Relaxed point defects in TiSi2 (Cmcm)

Each is one defect in a periodic cell, named by the atoms that it adds and removes. Nearby atoms may have rearranged, and its site needn't be the most stable one. Unless it was free, the lattice is the bulk crystal's, which may come from another functional.

Mo in place of one Ti atom (MoSi36Ti17), relaxed in r2SCAN:
54
Lattice="5.2892 -6.7547 3.5666 5.2892 6.7547 3.5666 0 0 10.6998" pbc="T T T"
Ti 3.523 -1.395 2.677
Si 1.755 0.773 2.666
Si 3.525 3.37 2.676
Mo 5.289 -5.282 4.458
Si 3.514 -3.342 4.46
Si 1.759 -0.786 4.461
Si 5.289 -0.784 4.458
Ti 3.521 1.392 4.454
Si 5.289 3.372 4.458
Ti 3.53 -1.398 6.239
Ti 7.055 -1.395 6.239
Si 1.757 0.793 6.241
Si 5.29 0.793 6.242
Si 3.527 3.367 6.242
Si 7.053 3.37 6.24
Ti 5.289 5.355 6.235
Si 5.291 -3.358 6.253
Si 8.823 0.773 6.25
Ti 5.292 -5.361 8.009
Si 3.527 -3.374 8.022
Si 7.056 -3.378 8.023
Si 1.759 -0.787 8.023
Si 5.289 -0.782 8.026
Si 8.816 -0.832 8.026
Ti 3.519 1.392 8.028
Ti 7.065 1.397 8.025
Si 5.29 3.374 8.03
Si 5.289 -3.389 9.808
Ti 3.523 -1.393 9.809
Ti 7.056 -1.393 9.808
Si 1.757 0.774 9.817
Si 5.289 0.795 9.808
Si 8.821 0.774 9.799
Si 3.524 3.372 9.805
Si 7.054 3.372 9.811
Ti 5.289 5.356 9.808
Ti 5.287 -5.361 11.607
Si 3.523 -3.378 11.593
Si 7.051 -3.374 11.594
Si 1.763 -0.832 11.59
Si 5.289 -0.782 11.59
Si 8.819 -0.787 11.593
Ti 3.514 1.397 11.591
Ti 7.06 1.392 11.588
Si 5.289 3.374 11.587
Si 5.288 -3.358 13.363
Ti 7.049 -1.398 13.377
Si 5.289 0.793 13.374
Si 8.822 0.793 13.375
Si 7.051 3.367 13.375
Ti 5.289 5.355 13.381
Si 7.065 -3.342 15.157
Si 8.82 -0.786 15.156
Ti 7.058 1.392 15.162

Mo in place of one Si atom (MoSi35Ti18), relaxed in r2SCAN:
54
Lattice="5.2892 -6.7547 3.5666 5.2892 6.7547 3.5666 0 0 10.6998" pbc="T T T"
Ti 3.451 -1.36 2.566
Si 1.758 0.802 2.666
Si 3.527 3.366 2.685
Ti 5.289 -5.323 4.458
Si 3.52 -3.328 4.456
Mo 5.289 -1.308 4.458
Si 1.78 -0.747 4.461
Ti 3.512 1.378 4.46
Si 5.289 3.348 4.458
Si 5.292 0.613 6.153
Si 3.54 3.369 6.237
Si 7.051 3.366 6.231
Ti 5.31 5.364 6.244
Si 5.286 -3.327 6.256
Ti 3.453 -1.358 6.349
Si 1.756 0.804 6.254
Si 8.82 0.802 6.25
Ti 7.127 -1.36 6.351
Ti 5.299 -5.34 8.026
Si 3.514 -3.366 8.036
Si 7.058 -3.366 8.035
Ti 3.532 1.39 8.017
Ti 7.051 1.4 8.019
Si 5.296 3.38 8.014
Si 1.714 -0.766 8.054
Si 5.288 -0.757 8.069
Si 8.858 -0.76 8.058
Si 5.289 -3.354 9.808
Ti 3.509 -1.38 9.808
Ti 7.07 -1.38 9.808
Si 1.757 0.829 9.803
Si 5.289 0.841 9.808
Si 8.821 0.829 9.813
Si 3.531 3.377 9.803
Si 7.048 3.377 9.813
Ti 5.289 5.363 9.808
Si 5.29 -0.757 11.548
Ti 5.28 -5.34 11.59
Si 3.52 -3.366 11.581
Si 7.064 -3.366 11.58
Si 1.721 -0.76 11.558
Si 8.865 -0.766 11.562
Ti 3.527 1.4 11.597
Ti 7.046 1.39 11.599
Si 5.283 3.38 11.602
Ti 7.126 -1.358 13.268
Si 5.292 -3.327 13.361
Si 8.822 0.804 13.362
Si 7.039 3.369 13.379
Ti 5.269 5.364 13.372
Si 5.287 0.613 13.463
Si 7.059 -3.328 15.161
Si 8.799 -0.747 15.156
Ti 7.067 1.378 15.156
